Relaxed structures from a DFT study of these cases:
- bulk polar (Pca21) ZrO2; stress-free
- bulk fcc Cu; stress-free
- a shorted capacitor of polar (Pca21) ZrO2 (111) between Cu(111) electrodes; 6 cation planes thick, fcc Cu strained to fit the film, abrupt single-domain model

They can include metastable forms, forms that only their symmetry keeps from distorting, and reference structures, such as a clean host or a free molecule. Many lattices were held, and may come from another functional. Learned potentials proposed many of the starting structures, and made any amorphous part.

A periodic stack of film and electrode (45 Cu, 48 O and 24 Zr atoms), relaxed in r2SCAN+rVV10 with its third lattice vector free:
117
Lattice="-3.5037 6.2559 0 -7.3049 0 0 -1.6701 -2.383 29.0633" pbc="T T T"
Zr -1.6 2.799 0.082
O -3.406 1.524 0.498
O -6.921 2.5 0.936
O -8.903 4.933 0.893
O -0.489 -0.101 1.741
O -4.567 3.235 1.994
O -6.771 5.807 2.125
O -1.789 2.764 2.241
O -5.429 0.698 2.814
Zr -3.456 1.573 2.781
Zr -7.221 1.66 2.87
Zr -8.635 4.831 2.98
Zr -5.1 4.897 3.079
O -6.916 3.663 3.509
O -1.629 0.765 3.826
O -3.136 4.609 3.899
O -4.01 2.059 4.684
O -8.045 5.39 4.975
O -6.777 1.674 5.096
O -5.285 4.885 5.212
O -8.931 2.833 5.752
Zr -6.965 3.699 5.757
Zr -1.324 0.707 5.932
Zr -3.429 3.771 5.853
Zr -5.097 0.777 6.034
O -6.917 -0.471 6.47
O -5.143 2.897 6.796
O -3.126 0.509 6.867
O -7.525 4.195 7.657
O -8.031 1.28 7.93
O -2.974 3.796 8.056
O -5.282 0.757 8.179
Zr -6.966 -0.427 8.717
O -5.131 4.97 8.693
Zr -3.433 -0.356 8.82
Zr -4.827 2.837 8.891
Zr -8.598 2.91 9.007
O -3.11 1.657 9.435
O -6.624 2.65 9.843
O -8.655 5.026 9.777
O -7.549 0.091 10.611
O -4.219 3.432 10.854
O -2.969 -0.349 11.026
O -8.77 2.894 11.156
O -5.13 0.826 11.651
Zr -3.164 1.71 11.662
Zr -6.926 1.766 11.776
Zr -8.31 4.964 11.88
Zr -4.783 5.028 11.974
O -6.583 3.776 12.445
O -8.658 0.916 12.751
O -10.124 4.805 12.784
O -3.826 2.323 13.452
O -4.17 -0.694 13.871
O -6.489 1.777 13.995
O -4.984 5.057 14.139
Zr -6.625 3.819 14.647
O -8.565 3.061 14.659
Zr -10.457 3.854 14.719
Zr -8.285 0.827 14.81
Zr -4.809 0.889 14.953
O -6.581 -0.394 15.32
O -2.834 1.071 15.529
O -4.863 3.017 15.672
Cu -6.409 -0.792 17.374
Cu -8.719 3.364 17.434
Cu -3.957 -0.827 17.494
Cu -2.697 1.262 17.516
Cu -6.328 3.359 17.624
Cu -3.89 3.365 17.59
Cu -1.541 -0.801 17.708
Cu -7.566 1.292 17.712
Cu -5.154 1.238 17.798
Cu -5.155 -1.484 19.594
Cu -9.907 2.67 19.595
Cu -7.565 -1.49 19.68
Cu -2.714 -1.502 19.745
Cu -3.858 0.581 19.722
Cu -7.485 2.687 19.749
Cu -8.761 0.593 19.753
Cu -6.337 0.574 19.8
Cu -5.05 2.688 19.762
Cu -5.066 -0.1 21.807
Cu -8.678 1.995 21.813
Cu -3.791 2.005 21.794
Cu -9.838 4.079 21.755
Cu -7.416 4.085 21.806
Cu -7.532 -0.102 21.893
Cu -2.63 -0.1 21.855
Cu -6.245 1.996 21.858
Cu -4.962 4.091 21.874
Cu -6.264 -0.788 23.914
Cu -3.808 -0.788 23.915
Cu -9.844 1.305 23.904
Cu -4.986 1.306 23.861
Cu -10.999 3.411 23.94
Cu -8.592 3.387 23.906
Cu -6.162 3.409 23.935
Cu -7.439 1.303 23.97
Cu -8.687 -0.782 24.161
Cu -3.75 0.615 25.892
Cu -4.902 2.714 25.91
Cu -5.005 -1.471 25.965
Cu -6.165 0.625 25.976
Cu -9.767 2.708 26.02
Cu -7.324 2.714 26.027
Cu -2.593 -1.468 26.212
Cu -8.586 0.652 26.209
Cu -7.404 -1.456 26.296
O -9.511 1.665 27.814
O -2.756 -1.298 28.179
O -7.223 -1.663 28.35
O -4.959 1.397 28.351
O -7.154 2.447 28.892
Zr -5.138 3.398 28.906
Zr -8.943 3.383 29.01
Zr -6.76 0.36 29.06
